Relaxed structures: P41212 Ti5Si4(001) on Fm-3m SrS(100)

2 cells of Ti5Si4(001) on 5 of SrS(100), with [1-10] along [01-3]; the film is strained by +0.9% and +0.9% in the plane and −0.3% along its normal. The learned potential PET-MAD placed the film on the substrate, for up to three pairs of terminations. DFT then relaxed up to 6 Å on each side of the interface, with the rest of the substrate held and the rest of the film rigid, and the same atoms of each slab alone.

The interface (30 S, 32 Si, 30 Sr and 40 Ti atoms), relaxed in r2SCAN+rVV10:
132
Lattice="4.2603 8.5205 0 -8.5205 4.2603 0 0 0 43.2" pbc="T T F"
Sr -2.126 2.133 7.311
S -8.517 4.264 7.265
S -4.257 4.264 7.265
S 0.004 4.264 7.265
Sr -6.387 6.393 7.311
Sr -2.126 6.393 7.311
Sr 2.134 6.393 7.311
S -4.257 8.524 7.265
S 0.004 8.524 7.265
Sr -2.126 10.653 7.311
S -2.127 2.134 10.269
Sr -8.516 4.264 10.253
Sr -4.255 4.264 10.253
Sr 0.005 4.264 10.253
S -6.387 6.395 10.269
S -2.127 6.395 10.269
S 2.133 6.395 10.269
Sr -4.255 8.524 10.253
Sr 0.005 8.524 10.253
S -2.127 10.655 10.269
S 0 0 13.275
Sr -2.13 2.13 13.275
S -4.26 4.26 13.275
S 0 4.26 13.275
Sr -6.39 6.39 13.275
Sr -2.13 6.39 13.275
Sr 2.13 6.39 13.275
S -4.26 8.521 13.275
S 0 8.521 13.275
Sr -2.13 10.651 13.275
Sr 0 0 16.288
S -2.13 2.13 16.288
Sr -4.26 4.26 16.288
Sr 0 4.26 16.288
S -6.39 6.39 16.288
S -2.13 6.39 16.288
S 2.13 6.39 16.288
Sr -4.26 8.521 16.288
Sr 0 8.521 16.288
S -2.13 10.651 16.288
Sr -6.403 6.397 19.225
Sr -2.123 10.64 19.236
Sr -2.072 2.104 19.266
S 0.012 4.22 19.324
S -4.255 4.261 19.274
Sr -2.119 6.369 19.29
Sr 2.052 6.377 19.339
S -4.323 8.523 19.302
S -0.001 8.519 19.265
S -4.233 12.764 19.332
S -2.05 10.708 22.128
S -1.93 1.951 22.218
Sr -4.043 4.028 22.207
S -2.332 6.449 22.19
Sr -0.158 8.512 22.282
Sr -4.334 8.814 22.262
S 1.872 6.381 22.426
Sr -4.159 12.571 22.385
Sr -0.25 4.334 23.226
S -5.59 6.343 23.449
Ti -3.345 6.89 24.472
Ti -1.694 1.221 24.555
Ti 1.698 6.786 24.969
Si -7.791 5.707 25.217
Si -1.034 7.673 25.203
Ti -5.109 4.635 25.262
Si -2.814 3.347 25.431
Si -4.658 9.595 25.417
Ti -6.078 7.601 25.834
Ti 0.23 9.729 25.961
Ti -4.024 11.92 26.072
Ti -1.866 5.484 26.221
Si 0.587 4.99 26.546
Si -1.706 11.245 26.656
Si -4.162 6.302 26.829
Si 2.198 8.447 26.766
Ti -0.895 2.425 27.086
Ti -2.872 8.7 27.054
Ti -6.543 5.265 27.478
Ti -0.108 7.37 27.556
Ti 2.634 6.031 27.935
Ti -3.822 3.877 27.965
Si 1.38 3.441 28.228
Si -0.77 9.812 28.306
Si -2.499 6.385 28.542
Si 3.894 8.546 28.466
Ti -0.519 4.967 28.954
Ti -2.677 11.378 29.015
Ti -4.856 7.109 29.101
Ti 1.535 9.223 29.089
Si -2.004 3.013 29.604
Si -4.117 9.396 29.597
Si -5.47 4.743 29.784
Si 0.955 6.853 29.795
Ti 0.538 1.759 30.163
Ti -1.592 8.149 30.163
Ti -4.482 2.385 30.557
Ti 1.908 4.515 30.557
Ti -3.074 5.173 30.941
Ti 3.317 7.304 30.941
Si -0.543 3.909 31.301
Si -2.674 10.299 31.301
Si -5.604 6.429 31.504
Si 0.786 8.559 31.504
Ti -2.079 2.001 32.022
Ti -4.209 8.391 32.022
Ti -6.331 4.084 32.071
Ti 0.06 6.214 32.071
Si -0.107 0.528 32.664
Si -2.237 6.919 32.664
Si -3.926 3.51 32.801
Si 2.464 5.64 32.801
Ti 1.107 3.093 33.124
Ti -1.023 9.484 33.124
Ti -1.603 4.451 33.558
Ti -3.733 10.842 33.558
Ti -4.377 5.85 34.075
Ti 2.013 7.98 34.075
Si -1.047 1.94 34.359
Si -5.647 3.379 34.423
Si 0.744 5.509 34.423
Si -3.177 8.331 34.359
Ti -3.295 2.678 35.134
Ti -7.611 4.755 35.07
Ti -1.221 6.885 35.07
Ti -5.425 9.068 35.134
Si -6.336 6.812 35.568
Si 0.055 8.942 35.568
Ti -0.116 3.691 35.867
Ti -2.246 10.081 35.867
Si -2.452 4.888 35.964
Si -4.582 11.278 35.964

The strained slab of P41212 Ti5Si4(001) alone (32 Si and 40 Ti atoms), relaxed in r2SCAN+rVV10:
72
Lattice="4.2603 8.5205 0 -8.5205 4.2603 0 0 0 25.6" pbc="T T F"
Ti -1.472 1.067 7.125
Ti -3.603 7.457 7.125
Si -7.494 5.635 7.558
Si -1.104 7.765 7.559
Ti -4.984 4.613 7.721
Ti 1.406 6.743 7.721
Si -2.692 3.272 7.878
Si -4.822 9.662 7.878
Ti -6.128 7.587 8.43
Ti 0.262 9.717 8.43
Ti -1.867 5.528 8.546
Ti -3.997 11.918 8.546
Si 0.478 4.888 9.149
Si -1.652 11.278 9.149
Si -4.159 6.326 9.289
Si 2.231 8.456 9.289
Ti -0.796 2.346 9.529
Ti -2.926 8.736 9.529
Ti -6.518 5.234 10.01
Ti -0.127 7.364 10.01
Ti -3.785 3.899 10.441
Ti 2.605 6.029 10.441
Si 1.378 3.409 10.784
Si -0.752 9.8 10.784
Si -2.479 6.39 10.974
Si 3.912 8.52 10.974
Ti -0.531 4.963 11.502
Ti -2.661 11.353 11.502
Ti -4.834 7.082 11.602
Ti 1.556 9.212 11.602
Si -2.002 3 12.101
Si -4.132 9.39 12.101
Si -5.45 4.717 12.285
Si 0.941 6.847 12.285
Ti 0.544 1.741 12.664
Ti -1.586 8.132 12.664
Ti -4.476 2.368 13.058
Ti 1.914 4.498 13.058
Ti -3.068 5.156 13.443
Ti 3.322 7.286 13.443
Si -0.538 3.891 13.802
Si -2.668 10.281 13.802
Si -5.598 6.412 14.005
Si 0.792 8.542 14.005
Ti -2.073 1.984 14.523
Ti -4.203 8.374 14.523
Ti -6.325 4.067 14.572
Ti 0.066 6.197 14.572
Si -0.101 0.511 15.165
Si -2.232 6.902 15.165
Si -3.92 3.492 15.302
Si 2.47 5.623 15.302
Ti 1.113 3.076 15.625
Ti -1.017 9.466 15.625
Ti -1.597 4.434 16.059
Ti -3.727 10.824 16.059
Ti -4.371 5.833 16.576
Ti 2.019 7.963 16.576
Si -1.041 1.923 16.86
Si -5.641 3.361 16.925
Si 0.75 5.492 16.925
Si -3.171 8.313 16.86
Ti -3.289 2.66 17.636
Ti -7.606 4.738 17.572
Ti -1.215 6.868 17.572
Ti -5.42 9.051 17.636
Si -6.33 6.795 18.069
Si 0.061 8.925 18.069
Ti -0.11 3.673 18.368
Ti -2.24 10.064 18.368
Si -2.446 4.87 18.465
Si -4.576 11.261 18.465

The interface (30 S, 32 Si, 30 Sr and 40 Ti atoms), relaxed in r2SCAN+rVV10:
132
Lattice="4.2603 8.5205 0 -8.5205 4.2603 0 0 0 43.2" pbc="T T F"
Sr -2.126 2.133 7.205
S -8.517 4.264 7.159
S -4.257 4.264 7.159
S 0.004 4.264 7.159
Sr -6.387 6.393 7.205
Sr -2.126 6.393 7.205
Sr 2.134 6.393 7.205
S -4.257 8.524 7.159
S 0.004 8.524 7.159
Sr -2.126 10.653 7.205
Sr -8.516 4.264 10.147
Sr -4.255 4.264 10.147
Sr 0.005 4.264 10.147
Sr -4.255 8.524 10.147
Sr 0.005 8.524 10.147
S -2.127 2.134 10.162
S -6.387 6.395 10.162
S -2.127 6.395 10.162
S 2.133 6.395 10.162
S -2.127 10.655 10.162
S 0 0 13.169
Sr -2.13 2.13 13.169
S -4.26 4.26 13.169
S 0 4.26 13.169
Sr -6.39 6.39 13.169
Sr -2.13 6.39 13.169
Sr 2.13 6.39 13.169
S -4.26 8.521 13.169
S 0 8.521 13.169
Sr -2.13 10.651 13.169
Sr 0 0 16.182
S -2.13 2.13 16.182
Sr -4.26 4.26 16.182
Sr 0 4.26 16.182
S -6.39 6.39 16.182
S -2.13 6.39 16.182
S 2.13 6.39 16.182
Sr -4.26 8.521 16.182
Sr 0 8.521 16.182
S -2.13 10.651 16.182
Sr -2.149 2.088 19.139
S 0.01 4.236 19.104
S -4.273 4.288 19.115
Sr -2.127 6.424 19.115
Sr -6.395 6.39 19.242
Sr 2.144 6.38 19.227
S -0.007 8.514 19.182
Sr -2.138 10.684 19.241
S -4.261 8.546 19.286
S -4.263 12.773 19.316
S -2.283 2.086 22.029
Sr -0.195 4.121 21.979
Sr -4.132 4.444 22.021
S -2.049 6.409 21.992
Sr 0.002 8.467 22.19
S 1.99 6.094 22.322
S -2.019 10.938 22.313
S -6.345 6.431 22.425
Sr -4.142 8.44 22.406
Sr -0.064 0.154 22.597
Ti -5.323 2.701 24.629
Ti 1.51 5.577 24.68
Si -0.098 2.861 24.842
Si -2.086 8.911 24.898
Si -4.101 5.236 25.177
Ti -6.297 6.333 25.228
Si 2.559 7.702 25.288
Ti -1.944 4.227 25.661
Ti 0.252 8.521 25.678
Ti -3.975 10.475 25.662
Si -6.868 3.995 26.167
Si -0.464 6.135 26.207
Si -3.381 2.277 26.33
Si -5.489 8.54 26.263
Ti -0.869 1.07 26.695
Ti -3.053 7.298 26.697
Ti 0.544 3.807 27.114
Ti -1.624 10.162 27.145
Ti -4.548 4.332 27.622
Ti 1.922 6.437 27.6
Si -7.017 5.718 27.802
Si -0.669 7.831 27.912
Si -4.079 9.497 28.034
Si -1.982 3.17 28.072
Ti -1.243 5.457 28.596
Ti -3.388 11.846 28.565
Ti -5.562 7.564 28.665
Ti 0.83 9.705 28.667
Si -3.597 6.156 29.187
Si 2.793 8.287 29.191
Si -5.355 2.691 29.405
Si 1.056 4.824 29.396
Ti -0.184 2.275 29.708
Ti -2.338 8.672 29.75
Ti -5.966 5.163 30.148
Ti 0.424 7.294 30.148
Ti -3.17 3.779 30.531
Ti -5.301 10.17 30.531
Si -8.291 4.18 30.909
Si -1.901 6.31 30.909
Si -6.573 7.644 31.093
Si -0.182 9.774 31.093
Ti -4.277 6.916 31.588
Ti 2.113 9.046 31.588
Ti -0.028 4.838 31.682
Ti -2.158 11.228 31.682
Si -1.433 2.884 32.221
Si -3.563 9.274 32.221
Si -4.852 4.612 32.402
Si 1.538 6.742 32.402
Ti -7.431 5.841 32.751
Ti -1.041 7.971 32.751
Ti -2.418 5.224 33.178
Ti -4.548 11.615 33.178
Ti -3.783 2.449 33.633
Ti -5.913 8.84 33.633
Si -1.351 1.185 33.896
Si -3.481 7.575 33.896
Si -6.341 3.707 34.039
Si 0.049 5.838 34.039
Ti -0.588 3.49 34.647
Ti -2.718 9.88 34.647
Ti -4.788 5.629 34.745
Ti 1.602 7.759 34.745
Si -6.827 6.944 35.282
Si -0.436 9.074 35.282
Ti -8.17 4.654 35.491
Ti -1.779 6.785 35.491
Si -2.816 4.244 35.598
Si -4.946 10.634 35.598
Ti -2.477 1.746 36.062
Ti -4.607 8.136 36.062

The strained slab of P41212 Ti5Si4(001) alone (32 Si and 40 Ti atoms), relaxed in r2SCAN+rVV10:
72
Lattice="4.2603 8.5205 0 -8.5205 4.2603 0 0 0 25.6" pbc="T T F"
Si 0.102 2.906 7.068
Si -2.029 9.296 7.068
Ti -5.093 3.107 7.221
Ti 1.298 5.238 7.221
Si -3.953 5.412 7.517
Si 2.438 7.542 7.517
Ti -6.208 6.365 7.946
Ti 0.183 8.495 7.946
Ti -1.869 4.154 8.013
Ti -3.999 10.544 8.013
Si -6.913 4.018 8.64
Si -0.522 6.148 8.64
Si -3.309 2.207 8.736
Si -5.439 8.597 8.736
Ti -0.854 1.02 8.991
Ti -2.984 7.411 8.99
Ti 0.542 3.801 9.516
Ti -1.588 10.191 9.516
Ti -4.498 4.341 9.989
Ti 1.892 6.471 9.989
Si -7.039 5.721 10.281
Si -0.648 7.851 10.281
Si -1.926 3.142 10.431
Si -4.056 9.533 10.431
Ti -1.237 5.45 11.016
Ti -3.367 11.84 11.016
Ti -5.537 7.57 11.084
Ti 0.853 9.7 11.084
Si -3.577 6.164 11.574
Si 2.813 8.295 11.573
Si -5.324 2.696 11.794
Si 1.067 4.826 11.794
Ti -0.185 2.296 12.147
Ti -2.315 8.686 12.147
Ti -5.951 5.169 12.553
Ti 0.44 7.299 12.553
Ti -3.155 3.784 12.935
Ti -5.285 10.175 12.935
Si -8.275 4.185 13.313
Si -1.885 6.315 13.313
Si -6.557 7.649 13.497
Si -0.166 9.78 13.497
Ti -4.262 6.921 13.992
Ti 2.129 9.051 13.992
Ti -0.012 4.843 14.086
Ti -2.142 11.233 14.086
Si -1.418 2.889 14.626
Si -3.548 9.28 14.626
Si -4.837 4.617 14.806
Si 1.554 6.747 14.806
Ti -7.415 5.846 15.155
Ti -1.025 7.976 15.155
Ti -2.402 5.23 15.582
Ti -4.532 11.62 15.582
Ti -3.768 2.455 16.038
Ti -5.898 8.845 16.038
Si -1.335 1.19 16.3
Si -3.465 7.58 16.3
Si -6.325 3.713 16.444
Si 0.065 5.843 16.444
Ti -0.572 3.495 17.051
Ti -4.772 5.634 17.149
Ti 1.618 7.764 17.149
Ti -2.702 9.885 17.051
Si -6.811 6.949 17.686
Si -0.42 9.079 17.686
Ti -8.154 4.66 17.895
Ti -1.764 6.79 17.895
Si -2.8 4.249 18.003
Si -4.93 10.639 18.003
Ti -2.461 1.751 18.466
Ti -4.591 8.142 18.466

The interface (30 S, 32 Si, 30 Sr and 40 Ti atoms), relaxed in r2SCAN+rVV10:
132
Lattice="4.2603 8.5205 0 -8.5205 4.2603 0 0 0 43.2" pbc="T T F"
S -8.517 4.264 7.347
S -4.257 4.264 7.347
S 0.004 4.264 7.347
S -4.257 8.524 7.347
S 0.004 8.524 7.347
Sr -2.126 2.133 7.393
Sr -6.387 6.393 7.393
Sr -2.126 6.393 7.393
Sr 2.134 6.393 7.393
Sr -2.126 10.653 7.393
Sr -8.516 4.264 10.335
Sr -4.255 4.264 10.335
Sr 0.005 4.264 10.335
Sr -4.255 8.524 10.335
Sr 0.005 8.524 10.335
S -2.127 2.134 10.35
S -6.387 6.395 10.35
S -2.127 6.395 10.35
S 2.133 6.395 10.35
S -2.127 10.655 10.35
S 0 0 13.357
Sr -2.13 2.13 13.357
S -4.26 4.26 13.357
S 0 4.26 13.357
Sr -6.39 6.39 13.357
Sr -2.13 6.39 13.357
Sr 2.13 6.39 13.357
S -4.26 8.521 13.357
S 0 8.521 13.357
Sr -2.13 10.651 13.357
Sr 0 0 16.37
S -2.13 2.13 16.37
Sr -4.26 4.26 16.37
Sr 0 4.26 16.37
S -6.39 6.39 16.37
S -2.13 6.39 16.37
S 2.13 6.39 16.37
Sr -4.26 8.521 16.37
Sr 0 8.521 16.37
S -2.13 10.651 16.37
Sr -2.149 2.129 19.329
Sr 2.122 6.326 19.306
S 0.057 8.472 19.299
S -0.027 4.279 19.392
S -4.286 4.353 19.377
Sr -2.14 6.428 19.356
S -4.278 8.542 19.421
Sr -2.036 10.654 19.372
S -4.276 12.708 19.375
Sr -6.477 6.411 19.479
S -2.311 2.127 22.177
S -2.047 6.621 22.311
Sr 0.233 8.285 22.267
S -1.723 10.699 22.331
Sr -4.282 12.465 22.317
Sr -0.355 4.262 22.436
Sr -4.35 4.565 22.398
Sr -3.945 8.818 22.402
S -7.038 6.319 22.719
S 2.156 5.98 23.022
Si 2.067 9.602 24.299
Si -4.484 6.84 24.492
Ti -0.813 10.429 24.743
Ti 1.784 3.979 24.836
Ti -1.992 7.623 24.91
Ti 0.327 1.507 24.988
Ti 2.821 7.207 25.399
Si -3.083 9.933 25.625
Si -0.775 3.711 25.655
Si 0.414 8.332 25.657
Ti -3.364 4.979 25.783
Si -5.89 6.037 26.136
Ti -6.715 3.726 26.434
Ti -0.245 6.03 26.479
Ti -2.338 1.794 26.601
Ti -4.481 8.102 26.643
Si -4.352 3.087 27.091
Si 2.105 5.331 27.066
Si -0.413 0.274 27.203
Si -2.469 6.723 27.298
Ti -1.254 9.166 27.582
Ti 0.843 2.787 27.654
Ti -1.922 4.185 28
Ti -4.081 10.563 27.985
Ti -4.664 5.532 28.439
Ti 1.708 7.715 28.424
Si 0.407 5.157 28.784
Si -1.752 11.511 28.789
Si -1.294 1.709 28.974
Si -3.416 8.1 29.011
Ti -3.611 2.416 29.499
Ti -7.856 4.504 29.549
Ti -5.737 8.817 29.483
Ti -1.446 6.637 29.587
Si -6.433 6.458 30.105
Si -0.043 8.588 30.105
Si -3.002 4.735 30.285
Si 3.388 6.865 30.285
Ti -0.428 3.48 30.66
Ti -2.558 9.871 30.66
Ti -5.434 4.109 31.044
Ti 0.956 6.239 31.044
Ti -4.056 6.888 31.441
Ti 2.334 9.018 31.441
Si -6.566 8.163 31.809
Si -0.175 10.293 31.809
Si -1.535 5.641 31.971
Si -3.666 12.031 31.971
Ti -7.19 5.808 32.535
Ti -0.8 7.938 32.535
Ti -2.985 3.65 32.599
Ti -5.115 10.04 32.599
Si -1.031 2.229 33.166
Si -3.162 8.62 33.166
Si -4.877 5.212 33.317
Si 1.514 7.342 33.317
Ti 0.273 4.75 33.561
Ti -1.857 11.14 33.561
Ti -5.471 7.632 34.112
Ti 0.92 9.762 34.112
Ti -2.681 6.268 34.368
Ti 3.71 8.398 34.368
Si 0.657 2.454 34.911
Si -1.473 8.845 34.911
Si -4.071 3.678 35
Si 2.32 5.808 35
Ti -1.719 3.086 35.495
Ti -3.849 9.476 35.495
Ti -6 5.237 35.572
Ti 0.391 7.367 35.572
Si -0.822 5.303 35.874
Si -2.952 11.693 35.874

The strained slab of P41212 Ti5Si4(001) alone (32 Si and 40 Ti atoms), relaxed in r2SCAN+rVV10:
72
Lattice="4.2603 8.5205 0 -8.5205 4.2603 0 0 0 25.6" pbc="T T F"
Si -4.649 7.133 6.983
Si 1.741 9.263 6.983
Ti 0.081 1.353 7.73
Ti 1.574 3.997 7.686
Ti -2.049 7.743 7.73
Ti -0.557 10.387 7.686
Si -0.879 3.63 8.364
Ti -3.452 5.127 8.418
Ti 2.938 7.257 8.418
Si -3.01 10.02 8.364
Si -5.95 6.084 8.665
Si 0.44 8.214 8.665
Ti -6.69 3.796 9.237
Ti -0.299 5.926 9.237
Ti -2.361 1.74 9.347
Ti -4.491 8.13 9.347
Si -4.309 3.18 9.855
Si 2.082 5.31 9.855
Si -0.371 0.34 10.037
Si -2.501 6.73 10.037
Ti 0.859 2.805 10.376
Ti -1.271 9.196 10.376
Ti -1.958 4.205 10.745
Ti -4.088 10.595 10.745
Ti -4.701 5.572 11.17
Ti 1.69 7.702 11.17
Si -6.013 3.026 11.555
Si 0.377 5.157 11.555
Si -1.312 1.741 11.75
Si -3.442 8.131 11.75
Ti -3.625 2.44 12.259
Ti -7.863 4.531 12.338
Ti -1.473 6.661 12.338
Ti -5.755 8.83 12.259
Si -6.449 6.478 12.867
Si -0.059 8.609 12.867
Si -3.019 4.755 13.046
Si 3.372 6.886 13.046
Ti -0.444 3.501 13.422
Ti -2.574 9.891 13.422
Ti -5.45 4.13 13.805
Ti 0.94 6.26 13.805
Ti -4.072 6.908 14.203
Ti 2.318 9.038 14.203
Si 1.938 3.924 14.57
Si -0.192 10.314 14.57
Si -1.552 5.661 14.732
Si -3.682 12.052 14.732
Ti -7.206 5.829 15.296
Ti -0.816 7.959 15.296
Ti -3.001 3.67 15.361
Ti -5.131 10.061 15.361
Si -1.048 2.25 15.928
Si -3.178 8.64 15.928
Si -4.893 5.233 16.079
Si 1.497 7.363 16.079
Ti 0.257 4.77 16.322
Ti -1.873 11.161 16.322
Ti -5.487 7.653 16.873
Ti 0.903 9.783 16.873
Ti -2.697 6.289 17.13
Ti 3.693 8.419 17.13
Si 0.641 2.475 17.672
Si -1.49 8.865 17.672
Si -4.087 3.698 17.762
Si 2.304 5.828 17.762
Ti -1.735 3.107 18.257
Ti -6.016 5.258 18.334
Ti 0.374 7.388 18.334
Ti -3.865 9.497 18.257
Si -0.838 5.323 18.636
Si -2.968 11.713 18.636
